Relaxed structures from a DFT study of the aqueous cleavage of the Si-N bond of SiF3-NHSi(OH)3 (a cluster model of silicon nitride) by HF; 3 further explicit waters

They can include metastable forms and fragments. Learned potentials proposed many of the starting structures.

The reactants' complex (4 F, 11 H, 1 N, 6 O and 2 Si atoms, singlet), relaxed in B3LYP-D4 in a continuum of water:
24
pbc="F F F"
O -2.488 -0.207 0.34
Si -1.385 0.258 1.442
O -1.081 1.861 1.506
O -1.99 -0.042 2.934
N 0.088 -0.598 1.109
Si 1.613 -0.403 1.764
F 1.45 0.173 3.247
F 2.601 0.646 1.083
F 2.441 -1.753 1.917
F 0.432 2.671 -0.544
O 2.147 -1.212 -1.001
O 0.674 0.836 -2.031
O -1.816 -0.269 -2.294
H -2.26 -0.231 -0.622
H -0.536 2.236 0.775
H -2.257 -0.948 3.148
H 0.04 -1.242 0.318
H 0.553 1.839 -1.198
H 1.886 -2.074 -1.362
H 3.099 -1.15 -1.175
H 1.235 0.108 -1.657
H -0.22 0.436 -2.172
H -2.422 0.231 -2.865
H -1.803 -1.167 -2.664

The products' complex (4 F, 11 H, 1 N, 6 O and 2 Si atoms, singlet), relaxed in B3LYP-D4 in a continuum of water:
24
pbc="F F F"
O 0.206 1.508 -0.754
Si 1.26 0.416 -0.2
O 2.734 1.044 -0.231
O 1.15 -1.061 -0.831
N 0.826 0.205 1.577
Si -3.169 0.546 0.628
F -4.459 1.487 0.099
F -4.184 -0.686 0.959
F -2.857 1.609 1.824
F -1.866 -0.411 1.161
O -1.192 -1.654 -1.897
O -2.394 0.675 -0.856
O 4.935 -0.4 -0.11
H -0.746 1.254 -0.849
H 3.558 0.475 -0.187
H 0.28 -1.361 -1.234
H 1.377 -0.528 2.043
H -0.174 -0.061 1.666
H -1.727 -0.892 -1.584
H -1.615 -2.436 -1.509
H -2.882 1.183 -1.524
H 0.957 1.066 2.124
H 4.902 -1.061 0.601
H 5.081 -0.917 -0.919

An intermediate (4 F, 11 H, 1 N, 6 O and 2 Si atoms, singlet), relaxed in B3LYP-D4 in a continuum of water:
24
pbc="F F F"
O -1.073 2.27 -1.252
Si -0.005 1.113 -1.705
O -0.771 -0.346 -1.917
O 0.544 1.49 -3.201
N 1.261 0.897 -0.587
Si 1.382 1.045 1.123
F 3.033 0.699 1.11
F 1.138 -0.226 2.148
F 1.669 2.466 1.878
F -0.317 1.38 1.25
O 0.959 -2.814 1.094
O -1.231 -2.075 -0.014
O -2.188 -0.523 1.764
H -1.234 2.324 -0.294
H -1.484 -0.403 -2.574
H 0.953 2.357 -3.342
H 2.143 0.631 -1.026
H -1.581 0.242 1.662
H 1.229 -1.992 1.548
H 1.678 -3.013 0.474
H -1.02 -1.448 -0.778
H -0.34 -2.404 0.378
H -3.072 -0.186 1.549
H -1.674 -1.485 0.712

An intermediate (4 F, 11 H, 1 N, 6 O and 2 Si atoms, singlet), relaxed in B3LYP-D4 in a continuum of water:
24
pbc="F F F"
O 1.744 -0.571 1.005
Si 1.068 -1.62 -0.017
O 0.288 -2.904 0.618
O 2.32 -2.189 -0.891
N -0.069 -0.744 -1.088
Si -1.813 -0.108 -0.39
F -2.027 0.648 -1.869
F -1.396 -0.773 1.113
F -2.487 -1.549 -0.913
F -3.251 0.478 0.22
O 0.908 2.129 -1.544
O -0.955 1.452 0.171
O 0.352 1.245 2.484
H 1.228 0.039 1.585
H -0.549 -2.708 1.07
H 2.194 -2.961 -1.462
H -0.312 -1.345 -1.885
H -0.268 1.832 -0.456
H 0.687 2.785 -2.224
H 1.738 2.438 -1.148
H 0.421 0.057 -1.512
H -0.543 1.433 1.08
H 0.862 2.011 2.795
H -0.141 0.925 3.257

An intermediate (4 F, 11 H, 1 N, 6 O and 2 Si atoms, singlet), relaxed in B3LYP-D4 in a continuum of water:
24
pbc="F F F"
O -2.263 -1.271 -1.873
Si -1.316 -0.255 -1.028
O -2.335 0.784 -0.335
O -0.171 0.378 -1.981
N -0.459 -1.175 0.273
Si 0.918 -2.469 -0.142
F 0.736 -3.046 1.365
F 2.086 -3.593 -0.49
F 1.941 -1.24 -0.396
F -0.025 -3.018 -1.349
O 1.734 1.903 -0.814
O -1.517 2.43 1.565
O 0.83 1.06 1.663
H -1.848 -2.02 -2.327
H -2.047 1.424 0.381
H 0.543 0.951 -1.597
H -0.024 -0.484 0.92
H -1.17 -1.649 0.846
H 2.638 1.68 -1.09
H 1.647 2.856 -0.978
H -2.043 2.341 2.375
H -0.647 2.006 1.769
H 1.306 1.4 0.871
H 1.486 1.007 2.373

An intermediate (4 F, 11 H, 1 N, 6 O and 2 Si atoms, singlet), relaxed in B3LYP-D4 in a continuum of water:
24
pbc="F F F"
O 1.032 -1.359 -1.242
Si 1.973 -0.042 -1.086
O 2.87 0.071 0.267
O 3.097 0.009 -2.263
N 0.858 1.352 -1.162
Si -0.673 1.435 0.131
F 0.268 0.44 1.173
F 0.054 2.809 0.774
F -1.505 2.337 -1.022
F -1.927 1.489 1.238
O -1.292 -0.085 -0.605
O -2.351 -1.781 0.818
O -0.642 -1.63 2.695
H 0.084 -1.177 -1.04
H 2.367 0.17 1.092
H 2.848 -0.214 -3.173
H 1.379 2.229 -1.04
H -1.927 -1.004 0.171
H -1.846 0.074 -1.385
H -3.222 -1.481 1.133
H -0.012 -2.368 2.712
H 0.449 1.422 -2.101
H -1.718 -1.814 1.635
H -0.162 -0.882 2.279

A reactant or product on its own (3 F, 4 H, 1 N, 3 O and 2 Si atoms, singlet), relaxed in B3LYP-D4 in a continuum of water:
13
pbc="F F F"
O -2.214 -0.856 0.028
Si -0.691 -0.526 0.511
O -0.773 -0.375 2.138
O 0.44 -1.61 0.039
N -0.177 0.887 -0.328
Si 1.222 1.124 -1.213
F 1.352 0.213 -2.513
F 2.561 0.841 -0.4
F 1.304 2.63 -1.719
H -2.801 -1.369 0.605
H 0.039 -0.198 2.639
H 0.555 -2.449 0.509
H -0.816 1.686 -0.296
